Relaxed surfaces of Sc6V21C26 (Fm-3m)

Miller indices refer to the conventional cell with roughly a = 12.7 Å. A slab's termination, or an adsorbate's site, needn't be the most stable one. Unless it was free, the lattice is the bulk crystal's, which may come from another functional.

A (100) slab (52 C, 12 Sc and 42 V atoms), relaxed in r2SCAN with the first 35 atoms held:
106
Lattice="8.9805 0 0 0 8.9805 0 0 0 25.5468" pbc="T T F"
C 3.114 0 11.747
C 5.866 0 11.747
Sc 1.545 1.545 11.747
V 4.49 1.534 11.747
Sc 7.435 1.545 11.747
C 3.038 3.038 11.747
C 5.942 3.038 11.747
C 0 3.114 11.747
V 1.534 4.49 11.747
V 4.49 4.49 11.747
V 7.446 4.49 11.747
C 0 5.866 11.747
C 3.038 5.942 11.747
C 5.942 5.942 11.747
Sc 1.545 7.435 11.747
V 4.49 7.446 11.747
Sc 7.435 7.435 11.747
V 3.012 3.012 13.837
V 5.968 3.012 13.837
C 4.49 4.49 13.8
V 3.012 5.968 13.837
V 5.968 5.968 13.837
Sc 0 0 13.932
V 3.018 0 13.881
V 5.962 0 13.881
C 4.49 1.502 13.86
C 1.557 1.557 13.949
C 7.423 1.557 13.949
V 0 3.018 13.881
C 1.502 4.49 13.86
C 7.478 4.49 13.86
V 0 5.962 13.881
C 1.557 7.423 13.949
C 7.423 7.423 13.949
C 4.49 7.478 13.86
Sc 4.49 4.49 7.34
C 0 0 7.427
C 3.011 0 7.536
C 5.969 0 7.536
C 2.924 2.924 7.493
C 6.057 2.924 7.493
C 0 3.011 7.536
C 0 5.969 7.536
C 2.924 6.057 7.493
C 6.057 6.057 7.493
V 1.513 1.513 7.647
V 7.468 1.513 7.647
V 1.513 7.468 7.647
V 7.468 7.468 7.647
V 4.49 1.448 7.713
V 1.448 4.49 7.713
V 7.532 4.49 7.713
V 4.49 7.532 7.713
C 1.556 1.556 9.53
C 7.424 1.556 9.53
C 1.556 7.424 9.53
C 7.424 7.424 9.53
Sc 0 0 9.627
C 4.49 1.515 9.629
C 1.515 4.49 9.629
C 4.49 4.49 9.605
C 7.466 4.49 9.629
C 4.49 7.466 9.629
V 3.035 0 9.678
V 5.945 0 9.678
V 0 3.035 9.678
V 3.063 3.063 9.669
V 5.918 3.063 9.669
V 0 5.945 9.678
V 3.063 5.918 9.669
V 5.918 5.918 9.669
V 1.529 1.529 15.931
V 7.452 1.529 15.931
V 1.529 7.452 15.931
V 7.452 7.452 15.931
C 0 0 16.036
C 2.99 0 15.954
C 5.99 0 15.954
V 4.49 1.527 15.962
C 2.947 2.947 15.962
C 6.034 2.947 15.962
C 0 2.99 15.954
V 1.527 4.49 15.962
Sc 4.49 4.49 15.957
V 7.454 4.49 15.962
C 0 5.99 15.954
C 2.947 6.034 15.962
C 6.034 6.034 15.962
V 4.49 7.454 15.962
V 0 0 17.899
V 2.948 0 17.859
V 6.032 0 17.859
V 0 2.948 17.859
V 0 6.032 17.859
C 1.43 1.43 18.098
C 4.49 1.363 18.06
C 7.55 1.43 18.098
C 1.363 4.49 18.06
C 7.617 4.49 18.06
C 1.43 7.55 18.098
C 4.49 7.617 18.06
C 7.55 7.55 18.098
Sc 2.92 2.92 18.236
Sc 6.061 2.92 18.236
Sc 2.92 6.061 18.236
Sc 6.061 6.061 18.236
